Relaxed crystal structures

MnOF (Pmmn), relaxed in r2SCAN+rVV10:
{"group": "Pmmn", "origin": 2, "cell": {"a": 3.168, "b": 3.698, "c": 5.546}, "sites": [["Mn", "2a", 0.25, 0.25, 0.1711], ["O", "2b", 0.25, 0.75, 0.0889], ["F", "2b", 0.25, 0.75, 0.6188]]}
